Relaxed structures: amorphous Ta0.6Ge0.4O1.67N0.42 on 4H-SiC

The learned potential PET-MAD made the insulator by melting and quenching. DFT then relaxed each cell, the stacks only partly.

A periodic stack with two interfaces, and hydrogen caps where the channel is cut (C120Ge13H24N16O64Si120Ta20), relaxed in r2SCAN:
377
Lattice="9.2284 5.328 0 -9.2284 5.328 0 0 0 45.3047" pbc="T T T"
Si -6.174 5.317 0.036
Si -0.017 5.349 0.013
Si 3.039 5.324 0.025
Si 6.135 5.334 0.031
Si 1.504 8.016 0.016
Si -4.639 2.678 0.058
C -0.027 1.794 0.615
C 3.055 1.796 0.561
C -1.552 4.433 0.612
C 4.597 4.433 0.599
C 7.688 4.443 0.575
C -4.62 4.456 0.632
C -3.077 7.098 0.624
C -0.026 7.118 0.634
C 3.052 7.109 0.618
C -7.709 4.453 0.67
C 1.514 4.452 0.66
C 6.134 7.108 0.659
Si -3.075 1.778 2.53
Si -0.006 1.78 2.51
Si 3.072 1.782 2.492
Si -4.613 4.444 2.519
Si -1.54 4.436 2.509
Si 1.532 4.441 2.527
Si 4.611 4.436 2.505
Si -3.074 7.101 2.509
Si -0.006 7.107 2.514
Si 3.069 7.104 2.515
Si -1.533 9.765 2.495
Si 1.531 9.769 2.528
C -1.538 0.888 3.142
C 1.538 0.888 3.142
C -6.152 3.552 3.142
C -3.076 3.552 3.142
C 0 3.552 3.142
C 3.076 3.552 3.142
C 6.152 3.552 3.142
C -4.614 6.216 3.142
C -1.538 6.216 3.142
C 1.538 6.216 3.142
C 4.614 6.216 3.142
C 0 8.88 3.142
Si -1.538 0.888 5.036
Si 1.538 0.888 5.036
Si -6.152 3.552 5.036
Si -3.076 3.552 5.036
Si 0 3.552 5.036
Si 3.076 3.552 5.036
Si 6.152 3.552 5.036
Si -4.614 6.216 5.036
Si -1.538 6.216 5.036
Si 1.538 6.216 5.036
Si 4.614 6.216 5.036
Si 0 8.88 5.036
C -3.076 1.776 5.666
C 0 1.776 5.666
C 3.076 1.776 5.666
C -7.69 4.44 5.666
C -4.614 4.44 5.666
C -1.538 4.44 5.666
C 1.538 4.44 5.666
C 4.614 4.44 5.666
C 7.69 4.44 5.666
C -3.076 7.104 5.666
C 0 7.104 5.666
C 3.076 7.104 5.666
Si -3.076 1.776 7.554
Si 0 1.776 7.554
Si 3.076 1.776 7.554
Si -7.69 4.44 7.554
Si -4.614 4.44 7.554
Si -1.538 4.44 7.554
Si 1.538 4.44 7.554
Si 4.614 4.44 7.554
Si 7.69 4.44 7.554
Si -3.076 7.104 7.554
Si 0 7.104 7.554
Si 3.076 7.104 7.554
C 0 0 8.178
C -4.614 2.664 8.178
C -1.538 2.664 8.178
C 1.538 2.664 8.178
C 4.614 2.664 8.178
C -6.152 5.328 8.178
C -3.076 5.328 8.178
C 0 5.328 8.178
C 3.076 5.328 8.178
C 6.152 5.328 8.178
C -1.538 7.992 8.178
C 1.538 7.992 8.178
Si 0 0 10.071
Si -4.614 2.664 10.071
Si -1.538 2.664 10.071
Si 1.538 2.664 10.071
Si 4.614 2.664 10.071
Si -6.152 5.328 10.071
Si -3.076 5.328 10.071
Si 0 5.328 10.071
Si 3.076 5.328 10.071
Si 6.152 5.328 10.071
Si -1.538 7.992 10.071
Si 1.538 7.992 10.071
C -3.076 1.776 10.702
C 0 1.776 10.702
C 3.076 1.776 10.702
C -7.69 4.44 10.702
C -4.614 4.44 10.702
C -1.538 4.44 10.702
C 1.538 4.44 10.702
C 4.614 4.44 10.702
C 7.69 4.44 10.702
C -3.076 7.104 10.702
C 0 7.104 10.702
C 3.076 7.104 10.702
H -3.076 1.776 11.772
H 0 1.776 11.772
H 3.076 1.776 11.772
H -7.69 4.44 11.772
H -4.614 4.44 11.772
H -1.538 4.44 11.772
H 1.538 4.44 11.772
H 4.614 4.44 11.772
H 7.69 4.44 11.772
H -3.076 7.104 11.772
H 0 7.104 11.772
H 3.076 7.104 11.772
H -3.076 1.776 15.632
H 0 1.776 15.632
H 3.076 1.776 15.632
H -7.69 4.44 15.632
H -4.614 4.44 15.632
H -1.538 4.44 15.632
H 1.538 4.44 15.632
H 4.614 4.44 15.632
H 7.69 4.44 15.632
H -3.076 7.104 15.632
H 0 7.104 15.632
H 3.076 7.104 15.632
C -3.076 1.776 16.702
C 0 1.776 16.702
C 3.076 1.776 16.702
C -7.69 4.44 16.702
C -4.614 4.44 16.702
C -1.538 4.44 16.702
C 1.538 4.44 16.702
C 4.614 4.44 16.702
C 7.69 4.44 16.702
C -3.076 7.104 16.702
C 0 7.104 16.702
C 3.076 7.104 16.702
Si 0 0 17.333
Si -4.614 2.664 17.333
Si -1.538 2.664 17.333
Si 1.538 2.664 17.333
Si 4.614 2.664 17.333
Si -6.152 5.328 17.333
Si -3.076 5.328 17.333
Si 0 5.328 17.333
Si 3.076 5.328 17.333
Si 6.152 5.328 17.333
Si -1.538 7.992 17.333
Si 1.538 7.992 17.333
C 0 0 19.227
C -4.614 2.664 19.227
C -1.538 2.664 19.227
C 1.538 2.664 19.227
C 4.614 2.664 19.227
C -6.152 5.328 19.227
C -3.076 5.328 19.227
C 0 5.328 19.227
C 3.076 5.328 19.227
C 6.152 5.328 19.227
C -1.538 7.992 19.227
C 1.538 7.992 19.227
Si -3.076 1.776 19.85
Si 0 1.776 19.85
Si 3.076 1.776 19.85
Si -7.69 4.44 19.85
Si -4.614 4.44 19.85
Si -1.538 4.44 19.85
Si 1.538 4.44 19.85
Si 4.614 4.44 19.85
Si 7.69 4.44 19.85
Si -3.076 7.104 19.85
Si 0 7.104 19.85
Si 3.076 7.104 19.85
C -3.076 1.776 21.738
C 0 1.776 21.738
C 3.076 1.776 21.738
C -7.69 4.44 21.738
C -4.614 4.44 21.738
C -1.538 4.44 21.738
C 1.538 4.44 21.738
C 4.614 4.44 21.738
C 7.69 4.44 21.738
C -3.076 7.104 21.738
C 0 7.104 21.738
C 3.076 7.104 21.738
Si -1.538 0.888 22.369
Si 1.538 0.888 22.369
Si -6.152 3.552 22.369
Si -3.076 3.552 22.369
Si 0 3.552 22.369
Si 3.076 3.552 22.369
Si 6.152 3.552 22.369
Si -4.614 6.216 22.369
Si -1.538 6.216 22.369
Si 1.538 6.216 22.369
Si 4.614 6.216 22.369
Si 0 8.88 22.369
C -1.538 0.888 24.262
C 1.538 0.888 24.262
C -6.152 3.552 24.262
C -3.076 3.552 24.262
C 0 3.552 24.262
C 3.076 3.552 24.262
C 6.152 3.552 24.262
C -4.614 6.216 24.262
C -1.538 6.216 24.262
C 1.538 6.216 24.262
C 4.614 6.216 24.262
C 0 8.88 24.262
Si 0.008 1.769 24.874
Si 3.077 1.779 24.88
Si -4.598 4.444 24.887
Si -1.534 4.44 24.878
Si 1.532 4.429 24.884
Si 4.628 4.44 24.882
Si -3.074 7.103 24.929
Si -0.004 7.103 24.906
Si 3.081 7.112 24.861
Si 6.151 7.095 24.882
Si 1.535 9.755 24.896
Si 7.681 4.435 24.955
C 0.018 1.746 26.737
C -6.144 7.097 26.749
C 3.107 7.115 26.711
C -3.066 1.769 26.763
C -1.512 4.423 26.752
C 1.541 4.411 26.777
C 4.641 4.439 26.755
C -4.561 4.45 26.781
C -0.002 7.091 26.798
C 1.546 9.725 26.785
C -3.073 7.103 26.861
C 7.668 4.429 26.972
Si 3.096 5.329 27.25
Si -1.507 2.641 27.288
Si -6.12 5.307 27.302
Si 1.542 2.622 27.411
Si -4.591 2.68 27.352
Si 4.588 2.681 27.412
Si -9.197 5.32 27.439
Si 0.013 5.303 27.396
Si 1.571 7.928 27.416
Si -3.006 5.313 27.465
Si 6.088 5.378 27.529
Si -1.521 7.937 27.544
O -1.424 2.583 28.927
O -6.134 5.314 28.93
O 3.125 5.393 28.855
O 1.539 2.444 29.049
O -4.529 2.784 28.985
O 4.496 2.8 29.032
O 1.642 7.638 29.023
O -2.68 5.319 29.08
O 0.032 5.311 29.056
O -9.015 5.429 29.063
O 5.853 5.611 29.191
O -1.443 7.642 29.216
Ta -7.414 6.008 30.097
Ta 1.996 6.117 30.236
Ge 5.04 6.899 30.198
Ta -1.393 6.094 30.372
Ge 3.732 3.158 30.564
Ta -1.059 2.361 30.713
O 2.607 4.394 31.032
O 0.431 6.281 31.229
O -6.19 7.019 31.166
N 3.451 7.039 31.211
O -7.288 4.588 31.323
N -2.877 2.136 31.35
N -1.176 4.116 31.388
O 0.277 1.219 31.547
O 5.268 3.226 31.483
O -3.205 5.793 31.579
Ta -2.957 4.054 32.22
O -1.388 7.17 32.324
Ge 3.044 7.585 32.932
Ta -8.141 5.072 32.981
Ta -3.106 7.96 33.017
O -4.723 3.273 33.34
N 1.387 8.374 33.364
N 5.647 4.487 33.743
Ge -0.132 7.433 33.725
O 2.929 3.356 33.909
O 8.65 5.548 33.863
O 3.032 6.133 33.917
O -2.476 4.059 33.993
N -6.856 5.803 33.978
O -4.18 6.956 34.149
Ge 3.93 4.725 34.341
O -1.524 8.477 34.258
Ge -5.929 7.123 34.636
Ta 7.074 5.261 34.813
Ge -3.778 3.201 35.002
O 0.203 6.251 34.956
O -2.86 1.653 35.102
O 3.975 7.836 35.8
O 4.256 4.601 36.074
O -3.85 4.577 36.178
O 3.17 1.969 36.383
O -1.057 4.433 36.512
O 7.214 4.481 36.479
Ta 0.469 5.58 36.818
O 1.819 4.368 36.895
O -1.783 6.879 37.003
Ge -2.507 5.205 37.092
O -6.615 4.72 37.231
O 0.227 0.988 37.321
O 1.513 7.192 37.331
Ta 3.053 8.253 37.348
Ta 3.585 3.585 37.569
Ge -2.145 8.494 37.651
Ge -7.349 6.138 37.963
O -3.829 8.396 38.07
O -0.016 5.317 38.742
O -0.955 9.131 38.733
N 2.76 2.128 38.848
O -2.774 4.85 38.781
N 4.213 8.004 38.834
Ta -0.69 0.436 38.979
O -1.002 2.543 39.001
O 3.689 4.828 39.045
O 6.515 5.684 38.965
O -8.118 5.335 39.422
Ta -1.136 4.185 39.737
Ta 5.224 5.151 40.143
Ta -4.504 3.215 40.534
Ge 2.992 1.977 40.632
O -0.894 0.863 40.942
N 5.924 3.698 41.128
O -2.78 3.906 41.113
O -4.714 6.581 41.153
O 2.82 3.597 41.327
O -6.053 3.876 41.315
N 5.148 6.769 41.321
O 0.295 8.868 41.407
N -0.152 3.733 41.495
O 1.333 6.201 41.451
N -1.667 6.3 41.53
O 1.746 1.131 41.597
Ta -3.289 7.438 42.128
Ta -0.001 1.701 42.338
Ta -0.072 7.259 42.276
Ta 1.604 4.599 42.392
Ta -7.521 4.378 42.508
Ge -1.57 4.621 42.63
Ge 5.939 7.027 42.951
N -1.705 2.65 43.461
N 0.162 0.215 43.554
O 1.295 2.879 43.648
O -2.992 5.317 43.633
N -0.054 5.377 43.588
O -4.409 7.906 43.647
O -1.587 7.921 43.599
N 1.352 8.15 43.611
O -4.563 2.637 43.725
O -6.249 5.166 43.727
O 2.851 5.241 43.697
O 6.112 5.453 43.697
Si 0.015 0.025 45.272
Si -1.577 2.66 45.293
Si 1.493 2.703 45.298
Si -3.081 5.327 45.291
Si -4.596 7.977 45.269
Si -1.557 7.99 45.269
